Relaxed point defects in TaZn2Cu3O6 (C2/m)

Each is one defect in a periodic cell, named by the atoms that it adds and removes. Nearby atoms may have rearranged, and its site needn't be the most stable one. Unless it was free, the lattice is the bulk crystal's, which may come from another functional.

One interstitial Zn atom (Cu24O48Ta8Zn17, charge +2), relaxed in r2SCAN:
97
Lattice="10.709 0 -0.0002 -1.7891 9.2521 5.7826 -1.7891 -9.2521 5.7826" pbc="T T T"
Ta 10.653 0.03 0.03
O 4.586 -1.475 1.125
O 9.907 -1.474 1.081
O 1.669 0.045 1.12
O 7.079 0.006 1.055
O 4.489 1.428 1.074
O 9.871 1.488 1.079
Zn 2.696 -1.549 1.547
Cu -0.856 -4.635 2.908
Cu 4.482 -4.627 2.913
Cu 7.127 -3.068 2.915
Cu -0.889 -1.564 2.911
Cu 7.136 0 2.891
Cu 4.458 1.518 2.906
Cu -0.882 1.581 2.909
Cu 1.748 3.06 2.915
Cu 7.12 3.109 2.91
Cu -0.899 4.619 2.914
Cu 4.457 4.623 2.929
Cu 1.647 -3.332 2.965
Cu 4.757 -1.511 2.977
Cu 1.646 0.218 2.972
O -0.787 -4.64 4.738
O 4.554 -4.625 4.744
O 7.083 -3.166 4.74
O -0.938 -1.476 4.739
O 7.226 0.021 4.716
O -0.947 1.495 4.732
O 4.405 1.454 4.734
O 1.723 3.142 4.745
O 7.079 3.173 4.741
O -0.786 4.657 4.747
O 1.759 6.036 4.711
O 1.737 -6.112 4.753
O 7.091 -6.093 4.752
O 1.736 -3.188 4.777
O 4.444 -1.458 4.775
O 1.879 0.013 4.766
O 4.542 4.621 4.761
O 7.075 6.099 4.753
Zn 8.922 -6.151 5.748
Ta 3.619 -9.223 5.793
Zn 0.886 -7.726 5.794
Zn 6.245 -7.663 5.809
Zn 3.567 -6.15 5.802
Ta 0.89 -4.665 5.845
Ta 6.243 -4.608 5.827
Zn -1.786 -3.091 5.788
Zn 3.566 -3.087 5.779
Zn 0.895 -1.555 5.792
Zn 6.245 -1.535 5.804
Ta 3.576 0.006 5.842
Ta 8.913 0.006 5.763
Zn 0.892 1.519 5.808
Zn 6.244 1.544 5.786
Zn 3.58 3.08 5.775
Zn 8.905 3.082 5.787
Ta 0.885 4.559 5.824
Ta 6.241 4.619 5.837
Zn 3.567 6.159 5.798
Zn 8.912 6.163 5.782
Zn 6.235 7.69 5.781
O 0.034 -3.171 6.844
O 8.05 -1.46 6.82
O -0.089 0.008 6.825
O 0.022 -6.127 6.871
O 5.38 -6.098 6.862
O 2.581 -4.643 6.883
O 7.938 -4.624 6.865
O 5.391 -3.156 6.878
O 2.723 -1.473 6.861
O 5.273 0.027 6.875
O 2.735 1.5 6.863
O 8.087 1.457 6.855
O 0.037 3.137 6.877
O 5.393 3.158 6.874
O 7.948 4.619 6.861
O 2.561 4.659 6.866
O 0 6.043 6.906
O 5.401 6.114 6.867
Cu 7.74 -1.51 8.617
Cu 0.126 0.209 8.621
Cu 0.115 -3.342 8.656
Cu 5.336 -3.081 8.706
Cu 2.668 -1.566 8.69
Cu 5.351 0.026 8.701
Cu -2.672 1.519 8.684
Cu 2.687 1.577 8.688
Cu -0.027 3.064 8.708
Cu 5.322 3.077 8.703
Zn -0.919 -1.549 10.059
O -2.811 -1.471 10.469
O 2.575 -1.477 10.518
O 0.113 0.045 10.472
O 5.414 0.008 10.537
O -2.711 1.426 10.518
O 2.621 1.48 10.516

One interstitial Zn atom (Cu24O48Ta8Zn17, charge +1, atomic moments summing to 0.8 μB), relaxed in r2SCAN:
97
Lattice="10.709 0 -0.0002 -1.7891 9.2521 5.7826 -1.7891 -9.2521 5.7826" pbc="T T T"
Ta 5.392 0.005 0.062
Ta 10.679 0.025 0.068
O 4.604 -1.489 1.096
O 9.901 -1.485 1.079
O 7.09 0.004 1.063
O 1.668 0.076 1.09
O 4.48 1.438 1.073
O 9.852 1.504 1.066
Zn 2.69 -1.551 1.791
Cu -0.851 -4.63 2.896
Cu 4.452 -4.597 2.909
Cu 7.113 -3.063 2.912
Cu -0.859 -1.572 2.911
Cu 7.125 -0.01 2.896
Cu 4.433 1.508 2.905
Cu -0.881 1.592 2.895
Cu 1.748 3.054 2.916
Cu 7.12 3.086 2.907
Cu -0.895 4.592 2.892
Cu 4.448 4.6 2.916
Cu 1.622 -3.35 2.967
Cu 4.785 -1.546 2.989
Cu 1.644 0.259 2.983
O 1.733 -6.129 4.742
O 7.079 -6.087 4.738
O -0.801 -4.642 4.728
O 4.543 -4.617 4.741
O 7.084 -3.162 4.739
O -0.931 -1.479 4.741
O 7.228 0.017 4.718
O -0.952 1.487 4.717
O 4.402 1.458 4.735
O 1.727 3.142 4.746
O 7.071 3.162 4.736
O -0.79 4.624 4.719
O 4.541 4.623 4.746
O 1.759 6.032 4.7
O 7.081 6.097 4.748
O 1.734 -3.187 4.798
O 4.474 -1.453 4.808
O 1.875 0.038 4.8
Zn 8.921 -6.155 5.74
Zn 0.873 -7.721 5.782
Zn 6.242 -7.683 5.773
Zn 3.567 -6.167 5.786
Ta 0.888 -4.666 5.812
Ta 6.237 -4.616 5.816
Zn -1.788 -3.088 5.785
Zn 3.564 -3.086 5.787
Zn 0.899 -1.548 5.797
Zn 6.252 -1.534 5.828
Ta 3.576 0 5.835
Ta 8.921 0.015 5.756
Zn 0.908 1.538 5.814
Zn 6.237 1.541 5.786
Zn 3.567 3.078 5.779
Zn 8.907 3.084 5.772
Ta 0.875 4.587 5.844
Ta 6.236 4.62 5.824
Zn 3.571 6.165 5.781
Zn 8.919 6.154 5.762
Zn 6.25 7.703 5.772
O 7.941 -4.624 6.847
O 0.029 -3.181 6.841
O 8.057 -1.458 6.821
O -0.091 0.018 6.825
O 8.085 1.464 6.845
O 7.945 4.616 6.85
O 0.02 -6.115 6.871
O 5.39 -6.098 6.86
O 2.578 -4.667 6.871
O 5.394 -3.165 6.88
O 2.721 -1.483 6.863
O 5.28 0.045 6.887
O 2.757 1.501 6.889
O 0.031 3.124 6.865
O 5.392 3.164 6.867
O 2.57 4.657 6.857
O -0.027 6.018 6.867
O 5.406 6.109 6.863
Cu 0.095 -3.328 8.649
Cu 7.756 -1.502 8.618
Cu 0.132 0.22 8.619
Cu 5.337 -3.073 8.704
Cu 2.691 -1.554 8.69
Cu 5.364 0.05 8.709
Cu 8.002 1.524 8.672
Cu 2.699 1.56 8.709
Cu -0.025 3.067 8.697
Cu 5.324 3.071 8.694
Zn -0.91 -1.534 10.119
O -2.813 -1.466 10.465
O 2.6 -1.465 10.51
O 5.429 0.008 10.538
O 0.13 0.058 10.464
O -2.736 1.439 10.499
O 2.623 1.474 10.533

One interstitial Ta atom (Cu24O48Ta9Zn16, charge +5), loosely relaxed in r2SCAN:
97
Lattice="10.709 0 -0.0002 -1.7891 9.2521 5.7826 -1.7891 -9.2521 5.7826" pbc="T T T"
O 9.955 -1.461 1.073
O 4.38 -1.438 1.085
O 1.749 -0.112 1.069
O 7.067 -0.007 1.092
O 4.49 1.408 1.089
O 9.918 1.441 1.139
Cu 7.094 -3.111 2.926
Cu 4.42 -1.558 2.941
Cu -0.839 -1.465 2.921
Cu 1.776 -0.012 2.915
Cu 7.125 -0.026 2.928
Cu 4.452 1.491 2.937
Cu 1.861 3.105 2.942
Cu 9.785 -4.69 2.966
Cu 4.424 -4.519 2.963
Cu 1.911 -3.068 2.952
Cu -0.854 1.502 2.967
Cu 7.137 3.06 2.955
Cu 4.429 4.56 2.976
O 7.021 -3.148 4.75
O 1.863 0.033 4.739
O 1.755 -6.112 4.799
O 7.134 -6.102 4.839
O -0.807 -4.629 4.793
O 4.532 -4.614 4.801
O 1.749 -3.166 4.773
O -0.929 -1.477 4.774
O 4.377 -1.5 4.773
O 7.151 -0.034 4.758
O -0.877 1.542 4.8
O 4.426 1.473 4.776
O 7.104 3.113 4.788
O 1.742 3.178 4.757
O 4.524 4.573 4.802
O -0.798 4.731 4.838
O 7.099 6.097 4.797
O 1.67 6.173 4.797
Zn 8.844 -3.122 5.612
Ta 8.856 0.073 5.623
Ta 8.819 -9.18 5.746
Zn 0.95 -1.525 5.682
Ta 3.685 -9.187 5.78
Ta 0.912 -4.626 5.776
Ta 6.217 -4.62 5.834
Ta 3.587 -0.01 5.768
Ta 0.889 4.488 5.836
Ta 6.247 4.584 5.791
Ta 0.895 7.708 5.825
Zn 0.881 -7.634 5.937
Zn 6.252 -7.647 5.882
Zn 3.561 -6.132 5.902
Zn 6.197 -1.564 5.85
Zn 0.907 1.479 5.875
Zn -1.822 3.091 5.909
Zn 3.598 3.065 5.929
Zn 3.655 6.124 5.908
Zn 6.254 7.656 5.882
Zn -1.797 -6.096 5.96
Zn 3.569 -3.084 5.961
Zn 6.217 1.547 5.952
Zn 8.855 6.112 5.955
O 0.022 -6.077 6.905
O 5.375 -6.114 6.905
O 2.549 -4.634 6.934
O 7.908 -4.548 6.931
O 0.069 -3.166 6.937
O 5.404 -3.153 6.935
O 8.11 -1.458 6.878
O 2.689 -1.429 6.896
O -0.146 -0.059 6.905
O 5.247 -0.009 6.893
O 8.107 1.394 6.898
O 2.69 1.488 6.858
O 0.032 3.161 6.932
O 5.414 3.181 6.948
O 7.922 4.58 6.922
O 2.552 4.706 6.894
O 5.435 6.09 6.891
O 0.136 6.211 6.884
Zn -0.871 -1.709 7.888
Cu 2.581 -1.53 8.729
Cu 7.621 -1.469 8.718
Cu 5.325 -0.052 8.714
Cu 0.1 0.314 8.733
Cu -2.615 1.495 8.74
Cu 2.605 1.549 8.677
Cu -2.711 -4.469 8.771
Cu 0.31 -3.517 8.802
Cu 5.408 -3.076 8.759
Cu -0.003 3.055 8.76
Cu 5.405 3.144 8.783
O -2.604 -1.434 10.548
O 5.377 -0.01 10.547
O 2.594 1.489 10.502
O 2.538 -1.516 10.579
O 0.047 -0.101 10.562
O -2.655 1.438 10.583

One interstitial Ta atom (Cu24O48Ta9Zn16, charge +4, atomic moments summing to 0.8 μB), loosely relaxed in r2SCAN:
97
Lattice="10.709 0 -0.0002 -1.7891 9.2521 5.7826 -1.7891 -9.2521 5.7826" pbc="T T T"
O 9.93 -1.464 1.073
O 4.373 -1.431 1.095
O 1.742 -0.123 1.075
O 7.065 -0.006 1.086
O 4.496 1.422 1.104
O 9.923 1.444 1.139
Cu 7.102 -3.117 2.925
Cu 4.428 -1.553 2.945
Cu -0.851 -1.469 2.915
Cu 1.777 -0.03 2.919
Cu 7.13 0.021 2.918
Cu 4.455 1.504 2.948
Cu 1.853 3.107 2.94
Cu 7.133 3.057 2.939
Cu 9.783 -4.704 2.955
Cu 4.436 -4.533 2.964
Cu 1.924 -3.077 2.957
Cu -0.876 1.511 2.963
Cu 4.431 4.55 2.968
O 7.044 -3.154 4.749
O 1.874 0.009 4.739
O 7.165 0.018 4.742
O 1.754 -6.116 4.799
O 7.135 -6.104 4.831
O -0.806 -4.645 4.778
O 4.544 -4.612 4.799
O 1.773 -3.169 4.774
O -0.925 -1.475 4.755
O 4.4 -1.495 4.778
O 4.418 1.475 4.786
O -0.909 1.558 4.791
O 7.095 3.133 4.769
O 1.737 3.16 4.758
O 4.521 4.57 4.796
O -0.794 4.743 4.837
O 7.092 6.1 4.794
O 1.7 6.154 4.841
Ta 8.817 -9.181 5.746
Zn 8.873 -3.11 5.659
Zn 0.934 -1.531 5.727
Ta 8.874 0.05 5.657
Ta 3.666 -9.185 5.784
Ta 0.902 -4.61 5.785
Ta 6.233 -4.612 5.836
Zn 6.22 -1.547 5.837
Ta 3.582 -0.016 5.783
Ta 0.889 4.493 5.826
Ta 6.242 4.583 5.784
Ta 0.895 7.7 5.8
Zn 0.883 -7.635 5.929
Zn 6.252 -7.649 5.865
Zn -1.792 -6.1 5.942
Zn 3.556 -6.123 5.883
Zn 3.576 -3.081 5.946
Zn 0.901 1.474 5.854
Zn 6.226 1.544 5.933
Zn -1.823 3.084 5.895
Zn 3.597 3.058 5.931
Zn 3.638 6.114 5.921
Zn 6.248 7.661 5.879
Zn 8.854 6.114 5.962
O 8.084 -1.442 6.839
O 0.025 -6.081 6.903
O 5.379 -6.115 6.891
O 2.555 -4.632 6.928
O 7.914 -4.558 6.927
O 0.056 -3.161 6.88
O 5.408 -3.155 6.93
O 2.7 -1.433 6.908
O -0.137 -0.03 6.866
O 5.249 -0.005 6.895
O 8.101 1.411 6.895
O 2.687 1.48 6.863
O 0.033 3.174 6.936
O 5.419 3.179 6.942
O 7.921 4.579 6.911
O 2.558 4.674 6.902
O 5.426 6.089 6.887
O 0.136 6.213 6.894
Zn -0.887 -1.73 8.031
Cu 2.525 -1.542 8.739
Cu 7.564 -1.495 8.72
Cu 5.344 -0.05 8.714
Cu 0.102 0.335 8.728
Cu -2.597 1.471 8.734
Cu 2.589 1.542 8.681
Cu -2.675 -4.424 8.765
Cu 0.364 -3.554 8.801
Cu 5.417 -3.076 8.755
Cu -0.004 3.043 8.76
Cu 5.408 3.145 8.776
O 5.369 -0.002 10.546
O 2.592 1.491 10.508
O 2.527 -1.519 10.592
O -2.632 -1.442 10.582
O 0.038 -0.07 10.592
O -2.659 1.434 10.577

O in place of one Cu atom (Cu23O49Ta8Zn16, charge -1), loosely relaxed in r2SCAN:
96
Lattice="10.709 0 -0.0002 -1.7891 9.2521 5.7826 -1.7891 -9.2521 5.7826" pbc="T T T"
Ta 0.046 0.01 0.148
Ta 5.39 -0.021 0.065
O 4.49 -1.495 1.043
O 9.897 -1.518 1.087
O 7.061 -0.055 1.097
O 1.761 -0.004 1.084
O 9.901 1.445 1.109
O 4.552 1.468 1.086
Cu 7.149 2.813 2.83
Cu 7.101 -3.26 2.941
Cu 1.87 -3.088 2.892
Cu -0.86 -1.515 2.925
Cu 4.351 -1.524 2.856
Cu 1.84 -0.026 2.917
Cu 7.233 0.121 2.914
Cu 9.77 1.407 2.926
Cu 4.463 1.563 2.921
Cu 1.945 3.106 2.882
Cu 4.353 4.626 2.895
Cu 4.574 -4.627 2.992
O 1.792 -6.087 4.726
O -0.69 -4.628 4.666
O 1.793 -3.168 4.726
O 4.367 -1.381 4.666
O 1.879 0.004 4.749
O 7.269 0.05 4.749
O 7.064 3.111 4.689
O 1.796 3.182 4.709
O 4.571 4.625 4.717
O 1.795 6.068 4.708
O 7.062 6.139 4.689
O 7.075 -6.046 4.775
O 7.075 -3.208 4.772
O -0.957 -1.456 4.757
O -0.936 1.447 4.751
O 4.424 1.491 4.756
O -0.774 4.625 4.755
O 4.655 -4.629 4.864
Zn 6.285 -7.735 5.48
Zn 6.286 -1.519 5.483
Zn 0.931 -7.703 5.717
Zn 3.618 -6.172 5.722
Zn 8.892 -6.13 5.706
Zn 3.62 -3.082 5.723
Zn 8.892 -3.127 5.701
Zn 0.931 -1.551 5.716
Zn 0.911 1.565 5.712
Zn -1.755 3.099 5.691
Ta 0.847 4.626 5.732
Ta 6.273 4.626 5.733
Zn -1.754 6.153 5.693
Zn 0.912 7.686 5.712
Ta 0.911 -4.627 5.845
Ta 3.602 0.019 5.848
Zn 6.259 1.567 5.848
Zn 6.26 7.685 5.848
Ta -1.744 -0.012 5.933
Zn 3.568 3.132 5.869
Zn 3.566 6.119 5.87
Ta 6.253 -4.624 6.232
O 5.455 -6.451 6.751
O 0.08 -6.122 6.827
O 2.625 -4.626 6.84
O 8.047 -4.627 6.804
O 0.078 -3.131 6.826
O 5.451 -2.803 6.751
O 2.701 1.495 6.825
O 0.105 3.13 6.845
O 7.954 4.627 6.788
O 0.104 6.122 6.845
O 2.763 -1.468 6.869
O 8.11 -1.446 6.889
O -0.028 0.004 6.867
O 5.271 0.054 6.881
O 8.107 1.518 6.87
O 5.423 3.201 6.875
O 2.585 4.626 6.922
O 5.422 6.049 6.874
O 5.557 -4.625 8.157
Cu 5.355 -2.812 8.612
Cu 2.563 1.528 8.638
Cu -2.612 4.625 8.62
Cu 0.154 -3.109 8.665
Cu 2.675 -1.566 8.704
Cu 7.989 -1.406 8.706
Cu 5.443 -0.121 8.697
Cu 0.047 0.025 8.7
Cu -2.649 1.513 8.708
Cu 0.08 3.086 8.675
Cu 5.313 3.257 8.725
O 2.576 1.38 10.448
O 2.634 -1.493 10.539
O -2.724 -1.449 10.532
O 5.481 -0.052 10.532
O 0.09 -0.005 10.532
O -2.747 1.455 10.539

O in place of one Cu atom (Cu23O49Ta8Zn16, charge -3), loosely relaxed in r2SCAN:
96
Lattice="10.709 0 -0.0002 -1.7891 9.2521 5.7826 -1.7891 -9.2521 5.7826" pbc="T T T"
Ta 5.345 -0.027 0.046
Ta -0.002 -0.033 0.091
O 4.482 -1.51 1.053
O 9.879 -1.504 1.107
O 1.725 -0.03 1.068
O 7.06 -0.041 1.059
O 4.481 1.364 1.105
O 9.871 1.419 1.079
Cu 6.634 2.865 2.814
Cu -0.677 -4.596 2.897
Cu -0.854 -1.505 2.945
Cu 4.416 -1.534 2.871
Cu 1.805 0 2.902
Cu 7.157 0.085 2.891
Cu -0.851 1.281 2.885
Cu 4.45 1.54 2.933
Cu 1.919 3.106 2.942
Cu 4.646 -4.588 2.994
Cu 7.014 -3.217 2.995
Cu 1.813 -3.111 2.961
Cu 4.48 4.627 2.96
Zn 8.894 3.386 3.95
O -0.548 -4.612 4.701
O 4.372 -1.371 4.679
O 1.873 0.041 4.734
O 7.26 0.046 4.722
O -0.995 1.547 4.683
O 6.964 3.155 4.688
O 1.803 -6.103 4.822
O 4.708 -4.598 4.838
O 1.823 -3.164 4.798
O 7.054 -3.166 4.831
O -0.918 -1.44 4.772
O 4.414 1.507 4.774
O 1.725 3.19 4.753
O 4.555 4.619 4.795
O -0.728 4.686 4.795
O 1.759 6.054 4.788
O 7.045 6.103 4.781
O 7.053 -6.092 4.857
Zn 3.645 -6.134 5.552
Zn 8.955 -6.124 5.617
Zn 8.922 -3.047 5.626
Zn 6.239 -7.737 5.668
Zn 3.66 -3.105 5.684
Zn 0.902 -1.525 5.727
Zn 6.277 -1.544 5.685
Zn 0.862 1.589 5.745
Zn 8.931 6.119 5.741
Zn 0.894 7.66 5.726
Zn 0.922 -7.716 5.769
Zn 6.241 1.591 5.828
Zn 3.563 3.138 5.826
Zn 3.558 6.113 5.823
Zn 6.209 7.656 5.832
Ta 3.58 0.006 5.855
Ta -1.824 0.135 5.902
Ta 0.818 4.577 5.91
Ta 6.312 4.595 5.899
Ta 0.934 -4.6 6.006
Ta 6.354 -4.667 6.338
O 8.249 -4.604 6.643
O 5.232 -6.347 6.736
O 5.349 -2.971 6.83
O 5.288 0.006 6.849
O -0.066 0.072 6.821
O 2.724 1.516 6.819
O 0.115 -6.134 6.9
O 2.672 -4.609 6.904
O 0.129 -3.09 6.92
O 2.718 -1.421 6.875
O 8.123 -1.41 6.852
O 7.993 1.437 6.942
O 2.602 4.642 6.941
O 7.905 4.727 6.91
O 0.048 6.129 6.908
O 5.354 6.063 6.924
O 0.207 3.123 6.98
O 5.402 3.174 6.957
O 6.37 -4.783 8.291
Cu 2.63 1.501 8.63
Cu 5.24 -2.942 8.71
Cu 2.736 -1.612 8.708
Cu 8.015 -1.414 8.68
Cu 5.384 -0.161 8.689
Cu -0.016 0.026 8.664
Cu 0.126 -3.094 8.754
Cu -2.694 1.521 8.75
Cu 0.044 3.066 8.778
Cu 5.236 3.225 8.804
O 2.562 1.343 10.433
O -2.747 -1.463 10.513
O 2.613 -1.517 10.543
O 0.07 -0.036 10.498
O 5.464 -0.037 10.531
O -2.719 1.483 10.576

O in place of one Cu atom (Cu23O49Ta8Zn16, charge -2, atomic moments summing to 1 μB), loosely relaxed in r2SCAN:
96
Lattice="10.709 0 -0.0002 -1.7891 9.2521 5.7826 -1.7891 -9.2521 5.7826" pbc="T T T"
Ta 5.354 -0.027 0.03
Ta 0.018 -0.028 0.082
O 7.074 -0.035 1.046
O 4.504 -1.494 1.052
O 9.897 -1.494 1.109
O 1.742 -0.024 1.065
O 4.518 1.396 1.1
O 9.865 1.422 1.069
Cu 6.667 2.89 2.798
Cu -0.708 -4.601 2.923
Cu -0.857 -1.507 2.946
Cu 4.43 -1.542 2.869
Cu 1.803 -0.013 2.899
Cu 7.168 0.057 2.877
Cu -0.867 1.298 2.876
Cu 4.489 1.541 2.926
Cu 1.89 3.121 2.948
Cu 4.641 -4.589 2.991
Cu 7.036 -3.233 2.993
Cu 1.805 -3.105 2.961
Cu 4.45 4.622 2.961
Zn 8.887 3.388 4.019
O -0.614 -4.61 4.739
O 4.378 -1.391 4.679
O 1.878 0.031 4.729
O 7.26 0.039 4.707
O -0.996 1.546 4.677
O 6.965 3.135 4.697
O 1.776 -6.093 4.816
O 7.058 -6.079 4.849
O 4.687 -4.597 4.839
O 1.797 -3.168 4.799
O 7.054 -3.197 4.832
O -0.933 -1.447 4.772
O 4.432 1.5 4.758
O 1.732 3.188 4.759
O 4.576 4.622 4.787
O -0.71 4.709 4.764
O 1.778 6.064 4.792
O 7.073 6.099 4.785
Zn 6.252 -7.752 5.624
Zn 3.623 -6.148 5.552
Zn 8.939 -6.121 5.672
Zn 3.642 -3.098 5.695
Zn 8.908 -3.06 5.675
Zn 0.883 -1.522 5.727
Zn 6.282 -1.544 5.658
Zn 0.862 1.594 5.748
Zn 0.909 7.663 5.724
Zn 0.92 -7.708 5.777
Ta 3.576 0.006 5.836
Zn 6.249 1.574 5.846
Zn 3.569 3.139 5.813
Zn -1.766 6.122 5.752
Zn 3.572 6.113 5.818
Zn 6.238 7.659 5.841
Ta -1.821 0.125 5.89
Ta 0.828 4.585 5.913
Ta 6.319 4.592 5.919
Ta 0.922 -4.598 5.999
Ta 6.315 -4.669 6.288
O 5.253 -6.359 6.724
O 8.159 -4.615 6.74
O 5.373 -2.969 6.835
O 8.118 -1.42 6.846
O 5.285 -0.005 6.842
O -0.063 0.074 6.814
O 2.733 1.509 6.809
O 0.095 -6.128 6.907
O 2.659 -4.614 6.908
O 0.103 -3.095 6.924
O 2.733 -1.436 6.871
O 7.999 1.418 6.945
O 2.612 4.641 6.937
O 7.921 4.72 6.92
O 0.053 6.134 6.907
O 5.371 6.065 6.921
O 0.199 3.132 6.973
O 5.405 3.166 6.952
O 6.152 -4.802 8.353
Cu 2.635 1.511 8.62
Cu 5.343 -2.964 8.712
Cu 2.721 -1.578 8.703
Cu -2.678 -1.411 8.674
Cu 5.403 -0.137 8.676
Cu -0.019 0.05 8.66
Cu 0.113 -3.099 8.756
Cu -2.691 1.528 8.752
Cu 0.017 3.07 8.771
Cu 5.255 3.221 8.797
O 2.572 1.358 10.424
O -2.731 -1.457 10.507
O 2.64 -1.51 10.533
O 5.48 -0.051 10.511
O 0.084 -0.018 10.496
O -2.721 1.492 10.578

O in place of one Zn atom (Cu24O49Ta8Zn15, charge -2), loosely relaxed in r2SCAN:
96
Lattice="10.709 0 -0.0002 -1.7891 9.2521 5.7826 -1.7891 -9.2521 5.7826" pbc="T T T"
O 4.479 -1.48 1.042
O 9.86 -1.522 1.051
O 1.697 0.012 1.08
O 6.996 -0.041 1.079
O 4.516 1.461 1.055
O 9.786 1.279 1.173
Cu -0.849 -4.539 2.839
Cu 4.543 -4.626 2.915
Cu 7.123 -3.106 2.861
Cu 4.459 -1.546 2.869
Cu 9.815 -1.538 2.885
Cu 1.776 -0.009 2.908
Cu 7.108 -0.021 2.906
Cu 4.458 1.518 2.879
Cu 1.764 3.071 2.94
Cu 7.185 3.082 2.851
Cu 1.852 -3.075 2.991
Cu 9.787 1.467 2.964
O 6.724 -6.356 4.501
O -0.606 -4.424 4.619
O 4.619 -4.622 4.74
O 7.098 -3.137 4.683
O -0.965 -1.469 4.728
O 4.432 -1.433 4.693
O 1.878 -0.011 4.74
O 7.238 -0.006 4.73
O 4.41 1.459 4.705
O 7.102 3.155 4.668
O 4.512 4.644 4.688
O 7.063 6.106 4.654
O 1.736 -6.107 4.753
O 1.829 -3.125 4.816
O -0.916 1.496 4.783
O 1.712 3.164 4.765
O -0.804 4.638 4.833
O 1.714 6.079 4.757
O 7.911 -5.788 5.238
Zn 3.591 -6.122 5.741
Zn -1.758 -3.137 5.739
Zn 6.252 1.528 5.743
Zn 3.567 3.075 5.718
Ta 6.253 4.649 5.67
Ta -1.786 -9.144 5.775
Zn 0.832 -7.666 5.802
Ta 6.402 -4.661 5.816
Zn 3.612 -3.138 5.762
Zn 0.922 -1.576 5.781
Zn 6.264 -1.579 5.797
Ta -1.783 -0.025 5.812
Ta 3.587 -0.034 5.79
Zn 0.91 1.529 5.802
Zn -1.783 3.091 5.779
Zn 3.562 6.177 5.785
Zn 0.843 7.716 5.796
Zn 6.269 7.711 5.836
Zn 6.238 -7.808 5.923
Ta 0.818 -4.669 5.854
Ta 0.902 4.634 5.886
Zn -1.79 6.193 5.852
O 5.404 3.142 6.712
O 5.463 -6.123 6.809
O 2.631 -4.638 6.822
O 5.374 -3.14 6.784
O -0.065 -0.021 6.839
O 5.284 0.003 6.841
O 2.747 1.481 6.825
O 8.079 1.519 6.806
O 7.894 4.618 6.808
O 5.398 6.063 6.816
O 0.127 -6.086 6.925
O 0.056 -3.129 6.882
O 2.761 -1.431 6.888
O 8.063 -1.357 6.919
O 0.068 3.137 6.895
O 2.632 4.622 6.864
O 0.09 6.086 6.945
O 7.832 -4.162 7.044
Cu 5.181 2.974 8.491
Cu 2.673 -4.606 8.641
Cu 5.349 -3.034 8.611
Cu -2.636 1.532 8.633
Cu -0.012 -3.076 8.71
Cu 2.7 -1.547 8.707
Cu 7.993 -1.549 8.745
Cu -0.023 -0.014 8.67
Cu 5.369 -0.031 8.678
Cu 2.686 1.525 8.657
Cu -0.004 3.075 8.715
Cu -2.7 -4.375 8.809
O -2.668 1.334 10.427
O 2.633 -1.481 10.532
O 0.048 -0.015 10.5
O 5.428 -0.028 10.512
O 2.579 1.446 10.485
O -2.742 -1.531 10.583
Ta 1.729 0.011 11.531

O in place of one Zn atom (Cu24O49Ta8Zn15, charge -4), loosely relaxed in r2SCAN:
96
Lattice="10.709 0 -0.0002 -1.7891 9.2521 5.7826 -1.7891 -9.2521 5.7826" pbc="T T T"
O 4.511 -1.515 1.031
O 7.054 -0.025 1.037
O 9.845 -1.505 1.071
O 1.727 0.022 1.085
O 4.561 1.397 1.115
O 9.901 1.289 1.227
Cu 4.566 -1.611 2.857
Cu 9.78 -1.465 2.897
Cu 7.112 -0.145 2.885
Cu 1.739 0.066 2.916
Cu 4.434 1.554 2.922
Cu 7.086 3.279 2.86
Cu 4.537 4.566 2.929
Cu 1.835 -3.194 3.013
Cu 6.939 -2.789 2.958
Cu -0.758 1.396 3.025
Cu 1.837 2.946 2.972
O 7.691 -4.592 3.803
O -0.451 -4.589 4.625
O 4.259 -1.422 4.637
O -0.766 4.62 4.633
O 4.587 -4.597 4.66
O -1.002 -1.529 4.746
O 1.824 0.012 4.75
O 7.343 0.115 4.682
O 4.41 1.504 4.748
O 7.051 3.18 4.698
O 7.064 6.041 4.737
O 6.71 -6.547 4.76
O 1.819 -6.121 4.808
O -0.85 1.48 4.84
O 1.711 3.133 4.777
O 4.55 4.603 4.767
O 1.694 6.097 4.764
O 1.842 -3.139 4.855
O 6.828 -2.684 4.853
O -0.899 7.688 4.884
Zn 8.807 -3.312 5.053
Ta 6.479 -4.707 5.41
Zn 8.893 3.08 5.648
Zn 0.857 -7.682 5.731
Zn 3.654 -6.112 5.747
Ta 3.552 -0.06 5.734
Zn 6.246 1.548 5.706
Ta 8.916 -9.155 5.756
Zn 3.637 -3.161 5.793
Zn 0.869 -1.6 5.761
Ta 8.87 -0.035 5.836
Zn 3.562 3.074 5.829
Ta 0.842 4.605 5.785
Zn 3.55 6.165 5.766
Zn 6.28 7.704 5.756
Zn 0.889 1.522 5.937
Ta 6.211 4.633 5.892
Zn -1.809 6.177 5.872
Zn 0.872 7.698 5.931
Ta 0.845 -4.674 5.993
Zn 6.294 -7.692 6.229
Zn 6.243 -1.641 6.366
O 7.866 -4.465 6.716
O 5.386 -6.025 6.821
O -0.058 -0.076 6.85
O 5.283 0.021 6.811
O 2.731 1.495 6.821
O 8.093 1.535 6.814
O 2.6 4.634 6.802
O 7.988 4.578 6.798
O 2.652 -4.662 6.888
O 5.32 -3.285 6.854
O 0.105 -3.15 6.93
O 2.778 -1.4 6.916
O 5.449 3.125 6.888
O 0.04 3.193 6.908
O 0.049 6.015 6.947
O 5.415 6.084 6.913
O 0.179 -6.174 6.961
O 8.091 -1.273 7.062
Cu 7.968 -4.466 8.554
Cu -2.649 1.632 8.64
Cu 2.812 1.552 8.649
Cu -2.507 4.453 8.623
Cu 2.646 4.68 8.632
Cu 5.313 -3.299 8.679
Cu -0.082 -3.007 8.729
Cu 2.689 -1.504 8.726
Cu -0.032 -0.131 8.687
Cu 5.293 0.155 8.671
Cu 5.303 2.783 8.73
Cu -2.569 -1.584 8.848
Cu -0.044 3.168 8.753
O -2.673 1.347 10.43
O 2.444 1.406 10.421
O 0.043 -0.062 10.52
O 5.517 -0.11 10.476
O 2.652 -1.521 10.55
Ta 1.75 0.042 11.528
